Relaxed structures from a DFT study of interstitial H near the interface of amorphous Hf0.5Zr0.5O2 on amorphous SiO2

They can include metastable forms and reference structures, such as a clean host or a free molecule. Learned potentials proposed many of the starting structures, and made any amorphous part.

A periodic cell (HHf20O150Si35Zr20, charge -1), relaxed in r2SCAN:
226
Lattice="11 0 0 0 11 0 0 0 24.4819" pbc="T T T"
O 7.083 3.814 0.057
Hf 8.003 7.424 0.114
Si 7.988 2.457 0.192
Zr 3.316 10.809 0.255
O 1.213 3.332 0.566
O 0.748 8.804 0.557
O 6.98 1.359 0.885
Hf 4.264 7.617 0.96
O 9.297 2.861 1.093
O 6.182 7.995 1.13
Zr 10.629 4.689 1.2
O 1.632 0.294 1.287
O 9.016 8.822 1.344
Zr 7.243 10.182 1.427
Hf 10.785 10.452 1.421
O 8.673 5.986 1.523
O 3.986 0.937 1.902
O 3.48 9.335 1.931
O 8.969 0.23 2.001
Zr 2.212 2.147 2.105
O 0.639 5.944 2.346
O 4.127 3.407 2.534
O 3.353 6.76 2.546
Hf 5.641 2.01 2.734
O 0.155 1.448 2.888
O 7.366 3.039 2.978
O 0.132 9.135 3.019
O 5.885 10.898 2.953
Hf 9.251 1.971 3.141
O 9.771 4.214 3.211
Hf 7.835 5.024 3.166
O 7.408 9.076 3.17
Hf 1.576 7.673 3.372
Zr 9.225 8.239 3.353
O 1.517 3.53 3.466
O 5.906 5.484 3.607
Zr 3.756 10.512 3.568
Zr 3.933 5.097 3.717
O 2.527 1.047 3.953
O 8.239 6.643 4.31
O 8.233 0.66 4.41
Zr 0.307 5.008 4.466
O 10.815 7.111 4.453
O 2.721 8.821 4.581
O 5.31 1.756 4.66
O 2.123 6.045 4.721
Zr 6.779 10.06 4.844
Hf 1.155 2.042 5.064
O 10.056 2.508 5.14
O 8.918 9.136 5.204
O 4.765 10.165 5.249
O 3.859 3.911 5.381
O 7.625 4.407 5.44
O 6.164 8.154 5.479
O 4.474 6.305 5.634
O 0.301 0.3 5.727
Zr 6.569 6.221 5.745
H 0.046 9.013 5.661
O 1.281 3.922 5.931
Zr 9.257 0.294 6.112
O 10.165 5.395 6.193
Hf 4.177 8.376 6.204
Zr 9.923 7.532 6.332
Hf 4.497 2.252 6.418
O 2.49 1.673 6.639
Zr 9.059 3.66 6.615
Hf 2.781 5.177 6.689
O 7.313 10.651 6.753
O 8.066 6.822 7.13
Zr 0.948 9.902 7.067
O 8.498 1.795 7.201
O 2.906 9.732 7.347
O 0.604 7.838 7.417
O 4.914 0.599 7.593
O 3.236 7.012 7.595
O 6.016 2.908 7.651
O 9.872 10.019 7.701
O 3.507 3.673 7.994
O 5.161 8.729 7.955
O 0.018 3.014 8.092
O 1.367 5.417 8.214
O 5.825 5.746 8.174
Zr 6.832 0.96 8.262
Zr 1.821 2.171 8.543
O 0.885 0.378 8.562
O 8.783 4.198 8.574
Hf 7.814 6.022 8.993
Hf 1.774 7.321 9.023
Hf 4.074 10.341 8.996
Hf 5.153 3.988 9.306
Zr 10.84 4.592 9.319
O 9.779 6.444 9.408
Hf 4.931 7.355 9.393
O 3.321 1.224 9.591
O 8.471 1.077 9.699
O 3.246 8.546 9.733
O 6.106 10.431 9.658
Zr 10.205 10.68 9.694
O 0.491 8.869 9.789
O 6.951 7.558 9.899
O 3.726 5.842 10.038
O 5.972 2.18 10.123
O 6.9 4.605 10.271
O 1.422 3.486 10.382
Hf 7.996 2.874 10.623
O 1.071 6.207 10.683
O 9.075 9.229 10.716
O 9.859 3.626 10.985
Zr 10.414 7.628 11.05
O 10.962 0.849 11.06
O 4.028 3.627 11.07
Zr 7.077 9.347 11.067
O 5.141 8.282 11.389
O 3.942 10.569 11.365
Hf 4.231 1.646 11.455
Hf 2.597 5.006 11.546
Hf 0.301 2.542 11.933
O 9.008 6.584 12.124
Si 4.206 9.273 12.286
O 7.358 10.865 12.272
O 2.414 1.857 12.431
O 7.872 2.405 12.503
O 0.359 7.939 12.736
O 5.446 1.556 12.996
Si 7.011 1.179 13.135
O 1.005 4.283 13.064
O 3.469 5.856 13.119
O 7.288 8.191 13.136
O 2.954 8.656 13.109
Si 8.414 7.05 13.521
O 5.225 9.72 13.506
O 0.32 1.815 13.814
Si 1.863 1.387 13.913
O 2.013 10.819 14.109
Si 0.077 7.604 14.276
Si 6.159 8.65 14.26
O 9.62 4.135 14.384
O 7.706 5.88 14.383
Si 0.223 4.535 14.499
Si 4.313 6.019 14.473
O 5.342 7.291 14.518
O 9.478 7.804 14.503
Si 2.35 9.31 14.476
O 7.443 0.905 14.676
O 5.074 4.598 14.718
O 0.428 6.113 14.743
O 2.771 2.156 14.99
O 1.037 8.607 15.096
Si 8.405 4.734 15.294
O 7.014 9.372 15.436
O 3.452 9.287 15.665
O 3.455 6.268 15.849
O 0.693 3.848 15.886
O 7.216 3.782 15.892
Si 7.631 10.846 15.858
Si 5.595 3.897 16.086
O 4.919 2.449 16.388
O 9.17 10.89 16.399
Si 3.369 1.992 16.477
O 9.163 5.388 16.564
O 3.071 0.501 16.994
O 0.271 1.43 16.963
Si 3.354 9.932 17.141
O 6.779 0.295 17.151
Si 0.867 2.944 17.204
O 5.063 4.822 17.332
Si 4.185 6.2 17.301
O 2.469 2.912 17.47
O 5.282 7.366 17.549
Si 9.976 0.663 17.583
O 4.73 9.849 17.908
O 2.334 9.067 18.047
Si 8.915 5.723 18.114
O 7.587 6.562 18.281
Si 6.15 10.396 18.314
O 9.117 1.828 18.352
O 3.071 6.475 18.446
O 0.129 3.493 18.549
O 10.158 6.581 18.658
Si 6.42 7.544 18.688
O 7.005 9.058 18.651
O 10.362 10.61 18.756
O 8.688 4.36 18.942
Si 2.576 7.878 19.134
Si 9.674 3.116 19.181
O 5.974 0.311 19.61
O 1.199 7.609 19.864
Si 10.657 7.252 20.03
O 5.89 7.143 20.17
O 3.625 8.386 20.272
Si 9.877 10.233 20.262
O 9.868 8.625 20.383
O 8.389 10.775 20.568
Si 7.002 0.556 20.809
O 9.695 2.867 20.794
O 7.218 2.138 20.905
O 10.476 6.188 21.242
Si 4.703 7.588 21.187
O 10.869 10.941 21.329
Si 8.372 2.891 21.744
O 3.931 6.319 21.824
O 6.287 0.042 22.149
O 7.823 4.369 22.072
O 5.357 8.575 22.31
O 0.989 1.918 22.722
O 1.031 7.56 22.744
Si 0.411 0.385 22.783
O 5.213 4.268 22.771
Si 10.66 6.636 22.796
O 2.599 4.151 22.881
Si 3.882 5.178 22.995
Si 6.102 9.775 23.104
O 1.71 10.328 23.065
O 8.542 2.11 23.166
Si 6.708 4.699 23.215
O 9.419 7.516 23.253
Si 1.974 2.852 23.635
O 6.791 6.245 23.554
Si 1.565 8.74 23.681
O 10.772 5.402 23.843
O 7.487 9.377 23.834
O 10.434 0.114 24.009
O 3.16 8.649 24.006
O 3.106 1.849 24.221
O 3.921 5.938 24.413
O 5.279 10.313 24.41

A periodic cell (HHf20O150Si35Zr20, charge +1), relaxed in r2SCAN:
226
Lattice="11 0 0 0 11 0 0 0 24.4819" pbc="T T T"
O 7.057 3.733 0.088
Hf 8.022 7.38 0.119
Si 8.005 2.41 0.2
Zr 3.279 10.771 0.254
O 0.762 8.694 0.46
O 1.203 3.315 0.554
Hf 4.317 7.602 0.929
O 7.039 1.291 0.95
O 9.318 2.835 1.096
Zr 10.624 4.689 1.157
O 6.234 8.004 1.229
Hf 10.788 10.306 1.247
O 1.57 0.281 1.304
O 9.051 8.766 1.368
O 8.697 5.907 1.501
Zr 7.28 10.122 1.478
O 3.982 0.883 1.894
O 3.361 9.252 1.947
O 9.096 0.189 1.995
Zr 2.249 2.158 2.074
O 0.644 5.962 2.319
O 4.233 3.357 2.493
O 3.429 6.707 2.509
Hf 5.696 1.955 2.723
O 5.845 10.812 2.95
O 0.256 1.678 3.012
O 7.402 3.031 2.993
O 0.234 9.136 2.954
Hf 9.288 1.95 3.104
O 9.821 4.193 3.239
Hf 7.875 5.011 3.188
Hf 1.682 7.685 3.277
O 7.554 9.149 3.298
O 1.748 3.65 3.434
Zr 9.359 8.284 3.393
Zr 3.717 10.488 3.547
O 5.94 5.486 3.637
Zr 3.921 5.02 3.668
O 2.578 1.069 3.966
O 8.339 6.671 4.335
O 8.203 0.638 4.362
Zr 0.382 5.065 4.375
O 10.94 7.174 4.476
O 2.735 8.797 4.592
O 5.381 1.708 4.673
O 2.196 6.047 4.677
Zr 6.705 10.13 4.873
Hf 1.141 2.058 4.998
O 10.01 2.394 5.203
O 9.259 9.125 5.316
O 4.7 10.202 5.275
O 3.905 3.911 5.398
O 7.63 4.432 5.424
O 6.162 8.195 5.499
O 0.305 0.221 5.627
O 4.469 6.331 5.641
Zr 6.519 6.221 5.681
O 1.278 3.921 5.872
Zr 9.227 0.4 6.076
O 10.184 5.362 6.092
Hf 4.152 8.389 6.187
Zr 9.813 7.368 6.289
Hf 4.463 2.204 6.377
O 2.447 1.645 6.643
Zr 9.059 3.689 6.587
Hf 2.776 5.197 6.645
O 7.314 10.694 6.74
O 8.028 6.762 7.111
O 8.405 1.878 7.179
O 0.499 8.064 7.193
Zr 0.884 10.116 7.151
O 2.83 9.727 7.393
O 4.907 0.591 7.642
O 5.93 2.939 7.627
O 3.209 7.047 7.569
O 9.867 10.325 7.759
O 3.432 3.705 8.002
O 5.125 8.786 7.981
O 0.019 3.041 8.093
O 1.263 5.533 8.081
O 5.791 5.764 8.196
Zr 6.825 1.1 8.262
Zr 1.838 2.267 8.55
O 8.792 4.253 8.54
O 0.979 0.406 8.691
H 6.295 9.63 8.774
Hf 1.668 7.427 8.867
Hf 7.772 6.022 9.005
Hf 3.936 10.379 8.994
Hf 5.1 4.019 9.318
Zr 10.824 4.644 9.302
O 9.762 6.506 9.355
Hf 4.874 7.357 9.412
O 6.276 10.289 9.523
O 3.32 1.281 9.604
O 8.461 1.178 9.689
O 3.183 8.523 9.736
O 0.427 8.916 9.703
O 6.933 7.622 9.838
Zr 10.149 10.782 9.758
O 3.784 5.785 10.02
O 5.963 2.171 10.105
O 6.875 4.616 10.274
O 1.399 3.557 10.373
O 1.091 6.27 10.564
Hf 7.979 2.913 10.679
O 9.107 9.289 10.797
O 9.83 3.711 10.987
Zr 10.44 7.647 11.027
O 10.907 0.934 11.111
O 4.004 3.644 11.104
Zr 7.15 9.202 11.236
O 4.029 10.566 11.287
O 5.129 8.249 11.389
Hf 4.181 1.677 11.489
Hf 2.587 5.064 11.542
Hf 0.275 2.631 11.966
O 8.904 6.706 12.029
O 7.232 10.913 12.143
Si 4.215 9.283 12.265
O 2.367 1.855 12.425
O 7.842 2.411 12.538
O 0.392 7.792 12.719
O 5.397 1.584 13.02
Si 6.954 1.178 13.124
O 1.021 4.341 13.068
O 3.454 5.903 13.109
O 2.928 8.729 13.061
O 7.278 8.226 13.206
Si 8.409 7.05 13.508
O 5.231 9.718 13.49
O 0.295 1.888 13.828
Si 1.825 1.413 13.929
O 1.946 10.844 14.107
O 9.638 4.151 14.347
O 7.707 5.853 14.317
Si 0.1 7.563 14.282
Si 6.111 8.657 14.328
Si 0.238 4.534 14.532
Si 4.288 6.012 14.481
O 5.324 7.283 14.522
O 9.496 7.779 14.464
Si 2.336 9.344 14.459
O 7.413 0.82 14.626
O 5.047 4.589 14.69
O 0.449 6.102 14.821
O 2.764 2.166 14.982
O 1.03 8.618 15.056
Si 8.399 4.715 15.258
O 6.969 9.362 15.498
O 3.454 9.303 15.628
O 7.205 3.755 15.822
O 0.684 3.823 15.905
O 3.441 6.259 15.857
Si 7.62 10.841 15.876
Si 5.589 3.883 16.055
O 4.919 2.434 16.36
O 9.17 10.905 16.359
Si 3.368 1.984 16.471
O 9.132 5.373 16.534
O 3.062 0.49 16.971
O 0.28 1.412 16.968
Si 3.365 9.925 17.125
O 6.801 0.32 17.175
Si 0.874 2.923 17.227
O 5.08 4.813 17.303
Si 4.191 6.184 17.305
O 2.479 2.901 17.473
O 5.28 7.362 17.54
Si 9.973 0.649 17.568
O 4.751 9.858 17.871
O 2.364 9.036 18.026
Si 8.905 5.703 18.092
O 7.58 6.544 18.268
Si 6.162 10.395 18.321
O 9.126 1.806 18.36
O 3.089 6.448 18.462
O 0.139 3.47 18.57
O 10.156 6.563 18.615
O 7.019 9.05 18.631
Si 6.426 7.539 18.674
O 10.326 10.552 18.706
O 8.691 4.34 18.924
Si 2.584 7.858 19.13
Si 9.675 3.1 19.186
O 5.977 0.266 19.645
O 1.191 7.596 19.833
Si 10.651 7.229 19.99
O 5.898 7.148 20.16
Si 9.876 10.199 20.225
O 3.618 8.37 20.287
O 9.858 8.594 20.37
O 8.409 10.763 20.597
Si 7.011 0.525 20.837
O 9.685 2.856 20.803
O 7.207 2.112 20.937
O 10.451 6.161 21.201
Si 4.713 7.572 21.182
O 10.93 10.913 21.236
Si 8.37 2.866 21.758
O 3.951 6.293 21.819
O 7.83 4.341 22.125
O 6.308 0.013 22.191
O 5.381 8.53 22.333
Si 0.441 0.347 22.695
O 1.011 1.883 22.698
Si 10.664 6.604 22.746
O 1.051 7.51 22.659
O 5.211 4.232 22.79
O 2.605 4.131 22.888
Si 3.89 5.158 22.987
O 1.736 10.29 23.031
Si 6.102 9.742 23.131
O 8.552 2.071 23.18
Si 6.7 4.647 23.255
O 9.434 7.478 23.26
Si 1.969 2.83 23.623
O 6.776 6.189 23.641
Si 1.605 8.677 23.592
O 10.791 5.376 23.808
O 10.432 0.039 23.891
O 7.484 9.347 23.891
O 3.182 8.615 23.979
O 3.081 1.826 24.26
O 3.938 5.931 24.405
O 5.246 10.247 24.439

A periodic cell (HHf20O150Si35Zr20, charge -2, net moment 1 μB), relaxed in r2SCAN:
226
Lattice="11 0 0 0 11 0 0 0 24.4819" pbc="T T T"
O 7.102 3.656 0.108
Si 8.063 2.311 0.187
Hf 8.075 7.347 0.158
Zr 3.291 10.677 0.27
O 0.775 8.581 0.481
O 1.249 3.24 0.557
O 7.084 1.151 0.812
Hf 4.334 7.531 0.968
O 9.388 2.732 1.051
Zr 10.656 4.637 1.143
O 8.782 5.691 1.201
O 6.258 7.971 1.249
O 1.547 0.179 1.313
Hf 10.773 10.167 1.308
O 9.063 8.667 1.457
Zr 7.344 10.074 1.533
O 3.968 0.792 1.886
O 3.498 9.227 1.893
O 9.134 0.145 2.045
Zr 2.235 2.064 2.107
O 4.144 3.241 2.405
O 0.607 5.896 2.361
O 3.347 6.672 2.498
Hf 5.664 1.874 2.663
O 7.414 2.831 2.791
Hf 7.783 4.84 2.832
O 5.914 10.814 2.933
O 0.297 1.654 3.047
O 0.239 9.059 3.034
O 9.784 4.145 3.149
Hf 9.338 1.934 3.161
O 5.821 5.343 3.277
Hf 1.616 7.561 3.382
O 7.614 9.191 3.386
O 1.777 3.621 3.46
Zr 3.798 4.912 3.573
Zr 3.737 10.409 3.564
Zr 9.391 8.277 3.707
O 8.154 6.594 3.779
O 2.608 1.017 3.983
O 8.309 0.654 4.452
Zr 0.239 4.999 4.483
O 2.793 8.747 4.521
O 5.422 1.737 4.624
O 10.893 7.059 4.611
O 2.144 5.975 4.689
O 7.57 4.311 4.928
Hf 1.184 2.088 5.034
Zr 6.825 10.152 4.954
O 10.027 2.523 5.222
Zr 6.592 6.222 5.221
O 4.822 10.137 5.202
O 3.933 3.949 5.352
O 4.545 6.348 5.512
O 9.318 9.148 5.536
O 0.368 0.273 5.635
O 6.34 8.195 5.561
O 1.287 3.939 5.918
Zr 9.338 0.519 6.193
O 10.081 5.261 6.238
Hf 4.29 8.356 6.204
Hf 4.556 2.28 6.332
O 2.558 1.733 6.603
Zr 8.635 3.851 6.552
Hf 2.806 5.245 6.629
Zr 9.734 7.301 6.799
O 7.458 10.704 6.834
O 7.64 5.814 6.949
O 3.02 9.808 7.067
Zr 1.076 10.089 7.088
O 8.415 1.956 7.236
O 0.626 8.131 7.282
O 4.972 0.646 7.5
O 3.196 7.073 7.529
O 6.046 2.987 7.596
H 8.263 7.96 7.875
O 10.174 10.611 7.883
O 3.503 3.777 7.98
O 5.126 8.799 7.989
O 1.289 5.516 8.072
Zr 6.833 0.995 8.319
O 0.142 2.834 8.251
Zr 2.002 2.266 8.563
O 5.532 5.798 8.574
O 1.688 0.211 8.714
O 8.787 4.17 8.665
Hf 3.865 10.515 8.851
Hf 7.655 6.056 8.956
Hf 1.713 7.365 9.002
O 9.739 6.512 9.082
Zr 10.825 4.576 9.212
Hf 5.177 3.93 9.312
Hf 4.809 7.508 9.471
O 3.657 1.56 9.6
O 3.092 8.772 9.599
O 8.502 1.062 9.745
O 5.998 10.532 9.671
O 0.381 8.852 9.821
Zr 10.21 10.689 9.864
O 6.84 7.598 9.983
O 6.109 2.237 10.153
O 3.291 6.274 10.152
O 6.936 4.621 10.295
O 1.495 3.58 10.404
Hf 8.088 2.942 10.578
O 0.808 6.139 10.57
O 9.004 9.274 10.749
Zr 10.262 7.545 10.936
O 0.117 0.948 11.022
O 9.928 3.742 10.986
Zr 6.979 9.435 11.016
O 4.07 3.859 11.085
O 4.993 8.478 11.401
Hf 4.27 1.815 11.536
O 3.83 10.795 11.484
Hf 2.507 5.141 11.56
Hf 0.341 2.661 11.916
O 8.806 6.569 11.988
Si 4.099 9.463 12.333
O 7.293 10.878 12.321
O 2.455 2.042 12.496
O 8.04 2.394 12.471
O 0.28 7.776 12.616
O 5.554 1.742 13.022
Si 7.093 1.254 13.129
O 0.957 4.402 13.089
O 7.138 8.206 13.083
O 2.829 8.784 13.085
O 3.396 5.951 13.178
Si 8.261 7.047 13.401
O 5.111 9.807 13.597
O 0.315 1.936 13.808
Si 1.853 1.516 13.937
O 1.98 10.948 14.13
Si 10.963 7.613 14.172
O 7.606 5.869 14.297
O 9.358 7.798 14.345
Si 6.09 8.717 14.259
O 9.584 4.191 14.387
Si 2.201 9.409 14.448
Si 0.178 4.611 14.525
Si 4.251 6.085 14.519
O 5.279 7.365 14.594
O 7.497 0.976 14.685
O 5.011 4.655 14.753
O 0.353 6.191 14.81
O 0.821 8.743 14.941
O 2.753 2.241 15.048
Si 8.338 4.783 15.252
O 7.019 9.43 15.391
O 3.237 9.292 15.684
Si 7.68 10.879 15.829
O 7.175 3.819 15.878
O 0.66 3.914 15.91
O 3.41 6.302 15.915
Si 5.559 3.933 16.097
O 9.235 10.893 16.337
O 4.911 2.473 16.423
Si 3.355 2.035 16.524
O 9.071 5.484 16.51
O 0.293 1.468 16.947
O 3.046 0.544 17.038
Si 3.332 9.968 17.137
O 6.904 0.309 17.18
Si 0.86 2.99 17.209
Si 4.161 6.215 17.349
O 5.042 4.84 17.365
Si 10.004 0.67 17.542
O 2.458 2.968 17.507
O 5.264 7.374 17.601
O 4.809 9.89 17.687
Si 8.899 5.739 18.081
O 2.413 9.129 18.163
O 9.13 1.822 18.315
O 7.597 6.591 18.334
Si 6.173 10.408 18.28
O 3.062 6.489 18.51
O 0.115 3.512 18.558
O 10.179 6.557 18.603
Si 6.407 7.541 18.732
O 6.971 9.059 18.698
O 10.387 10.6 18.702
O 8.666 4.352 18.871
Si 9.651 3.117 19.152
Si 2.59 7.895 19.206
O 5.944 0.296 19.592
O 1.169 7.65 19.856
Si 10.636 7.239 19.987
O 5.884 7.092 20.197
Si 9.881 10.211 20.2
O 9.812 8.601 20.31
O 3.628 8.343 20.378
O 8.412 10.806 20.489
Si 6.995 0.516 20.789
O 9.653 2.863 20.761
O 7.179 2.103 20.933
O 10.441 6.155 21.175
Si 4.723 7.51 21.251
O 10.907 10.863 21.27
Si 8.359 2.85 21.748
O 3.962 6.216 21.852
O 7.83 4.321 22.14
O 6.341 10.916 22.118
O 5.428 8.454 22.37
O 1.058 7.47 22.63
Si 0.426 0.259 22.749
O 0.99 1.799 22.728
Si 10.69 6.539 22.743
O 5.243 4.169 22.828
O 2.64 4.024 22.875
Si 3.903 5.071 23.026
O 1.726 10.201 23.045
O 8.588 2.033 23.135
Si 6.146 9.698 23.138
Si 6.725 4.611 23.307
O 9.454 7.408 23.255
Si 1.989 2.735 23.636
Si 1.617 8.591 23.615
O 10.9 5.295 23.746
O 6.766 6.149 23.695
O 7.522 9.313 23.897
O 10.415 10.919 23.928
O 3.195 8.508 23.977
O 3.101 1.712 24.218
O 3.929 5.837 24.438
O 5.239 10.231 24.369

A periodic cell (HHf20O150Si35Zr20, charge +2, net moment 1 μB), relaxed in HSE06:
226
Lattice="11 0 0 0 11 0 0 0 24.4819" pbc="T T T"
O 7.033 3.707 0.106
Hf 8.011 7.365 0.136
Si 7.99 2.395 0.205
Zr 3.283 10.774 0.252
O 0.749 8.731 0.529
O 1.168 3.295 0.575
Hf 4.306 7.616 0.9
O 7.024 1.279 0.961
O 9.286 2.809 1.134
Zr 10.603 4.66 1.163
O 6.219 8.026 1.216
O 1.593 0.258 1.335
Hf 10.778 10.347 1.328
O 9.02 8.75 1.401
Zr 7.242 10.094 1.45
O 8.689 5.89 1.549
O 3.965 0.908 1.913
O 3.418 9.292 1.927
O 9.015 0.139 2.063
Zr 2.196 2.118 2.077
O 0.629 5.905 2.335
O 4.199 3.411 2.537
O 3.415 6.727 2.494
Hf 5.646 1.978 2.7
O 5.83 10.809 2.947
O 0.165 1.507 3.016
O 7.366 3.022 3.035
O 0.188 9.109 3.002
Hf 9.226 1.9 3.131
Hf 7.891 4.991 3.218
O 9.794 4.14 3.277
Hf 1.643 7.646 3.284
O 7.49 9.087 3.282
O 1.567 3.517 3.439
Zr 9.326 8.279 3.415
Zr 3.695 10.485 3.542
Zr 3.994 5.106 3.662
O 5.97 5.529 3.666
O 2.529 1.036 3.962
Zr 0.37 5.007 4.369
O 8.335 6.66 4.382
O 8.129 0.577 4.47
O 10.911 7.127 4.47
O 2.752 8.773 4.55
O 2.189 6.011 4.643
O 5.326 1.716 4.651
Zr 6.678 10.099 4.771
Hf 1.102 2.009 5.004
O 9.966 2.297 5.24
O 9.215 9.114 5.346
O 4.695 10.205 5.27
O 3.903 3.942 5.363
O 7.59 4.418 5.509
O 6.167 8.219 5.547
O 4.482 6.346 5.621
Zr 6.538 6.243 5.716
O 0.308 0.175 5.755
O 1.272 3.892 5.854
Zr 9.267 0.305 6.111
O 10.139 5.281 6.079
Hf 4.125 8.395 6.19
Hf 4.436 2.284 6.324
Zr 9.826 7.29 6.27
O 2.463 1.668 6.627
Zr 9.011 3.601 6.613
Hf 2.758 5.195 6.619
O 7.191 10.515 6.897
O 8.043 6.799 7.125
O 8.295 1.754 7.158
O 0.47 8.05 7.181
H 6.933 9.667 7.3
Zr 0.883 10.084 7.306
O 2.817 9.689 7.43
O 3.197 7.022 7.545
O 4.837 0.551 7.622
O 5.872 2.847 7.69
O 9.84 10.371 7.832
O 3.443 3.729 7.972
O 5.127 8.78 7.982
O 0.055 3.006 8.082
O 1.255 5.513 8.053
O 5.838 5.756 8.175
Zr 6.805 1.111 8.473
Zr 1.864 2.263 8.53
O 8.806 4.221 8.54
O 1.012 0.437 8.794
Hf 1.663 7.393 8.849
Hf 7.816 6.038 9.022
Hf 4.024 10.231 9.101
Hf 5.111 4.035 9.334
Zr 10.852 4.614 9.29
O 9.814 6.479 9.315
O 3.552 1.262 9.436
Hf 4.928 7.326 9.396
O 0.44 8.932 9.645
O 8.468 1.224 9.736
O 3.186 8.439 9.738
O 6.106 10.479 9.687
O 6.951 7.617 9.845
Zr 10.149 10.798 9.836
O 3.852 5.75 10.026
O 6.037 2.244 10.149
O 1.431 3.518 10.336
O 6.895 4.657 10.282
O 1.112 6.248 10.544
Hf 8.02 2.988 10.74
O 9.082 9.274 10.728
O 9.893 3.721 10.983
Zr 10.428 7.655 10.993
O 4.004 3.6 11.079
Zr 7.076 9.351 11.119
O 10.86 0.915 11.205
O 5.119 8.327 11.32
O 3.858 10.558 11.321
Hf 4.234 1.642 11.478
Hf 2.617 5.055 11.55
Hf 0.329 2.628 11.986
O 8.964 6.64 11.967
O 7.408 10.916 12.223
Si 4.182 9.274 12.273
O 2.41 1.864 12.406
O 7.874 2.459 12.577
O 0.387 7.835 12.658
O 5.468 1.536 12.957
Si 7.039 1.185 13.15
O 1.051 4.345 13.063
O 3.511 5.882 13.087
O 7.279 8.196 13.073
O 2.952 8.666 13.106
Si 8.409 7.034 13.413
O 5.259 9.724 13.428
O 0.361 1.895 13.838
Si 1.884 1.407 13.922
O 2.013 10.836 14.043
O 7.726 5.841 14.24
Si 0.085 7.591 14.223
Si 6.174 8.658 14.236
O 9.669 4.171 14.366
O 9.482 7.778 14.373
Si 0.263 4.561 14.534
Si 4.339 6.027 14.468
O 5.362 7.306 14.479
Si 2.332 9.339 14.468
O 7.44 0.886 14.673
O 5.085 4.604 14.692
O 0.469 6.138 14.761
O 2.824 2.146 14.975
O 0.984 8.659 15.012
Si 8.415 4.758 15.245
O 7.044 9.373 15.386
O 3.413 9.308 15.658
O 7.232 3.802 15.833
O 3.49 6.288 15.834
O 0.718 3.861 15.908
Si 7.656 10.836 15.863
Si 5.615 3.903 16.064
O 4.95 2.452 16.364
O 9.195 10.899 16.376
Si 3.404 1.994 16.479
O 9.118 5.472 16.505
O 3.098 0.507 16.993
O 0.293 1.432 16.954
O 6.799 0.263 17.148
Si 0.894 2.937 17.222
Si 3.355 9.937 17.151
O 5.079 4.82 17.304
Si 4.211 6.2 17.295
O 2.498 2.912 17.458
Si 10.001 0.657 17.572
O 5.322 7.346 17.551
O 4.748 9.828 17.876
Si 8.929 5.726 18.083
O 2.348 9.071 18.064
O 7.617 6.558 18.341
Si 6.157 10.376 18.313
O 9.146 1.807 18.358
O 3.095 6.483 18.431
O 0.162 3.463 18.573
O 10.191 6.554 18.627
Si 6.439 7.532 18.706
O 7.012 9.047 18.663
O 10.374 10.585 18.729
O 8.717 4.337 18.864
Si 2.588 7.87 19.137
Si 9.689 3.105 19.174
O 5.982 0.29 19.608
O 1.214 7.577 19.863
Si 10.669 7.229 20
O 5.897 7.141 20.186
Si 9.885 10.206 20.227
O 3.624 8.363 20.298
O 9.883 8.601 20.36
O 8.409 10.76 20.564
Si 7.01 0.512 20.808
O 9.66 2.882 20.795
O 7.196 2.093 20.962
O 10.457 6.175 21.224
Si 4.702 7.551 21.191
O 10.888 10.907 21.299
Si 8.356 2.866 21.76
O 3.937 6.27 21.816
O 7.797 4.329 22.142
O 6.304 10.956 22.143
O 5.358 8.485 22.375
Si 0.409 0.356 22.743
O 0.987 1.886 22.722
O 1.017 7.526 22.727
O 5.186 4.219 22.821
Si 10.645 6.607 22.769
O 2.583 4.125 22.918
Si 3.869 5.152 22.993
Si 6.094 9.721 23.115
O 1.704 10.305 23.081
O 8.555 2.082 23.191
Si 6.676 4.625 23.277
O 9.405 7.468 23.275
Si 1.945 2.827 23.641
Si 1.564 8.701 23.645
O 6.764 6.156 23.697
O 10.758 5.382 23.846
O 7.469 9.337 23.898
O 10.43 0.069 23.972
O 3.148 8.642 24
O 3.046 1.824 24.297
O 3.913 5.943 24.4
O 5.241 10.264 24.414
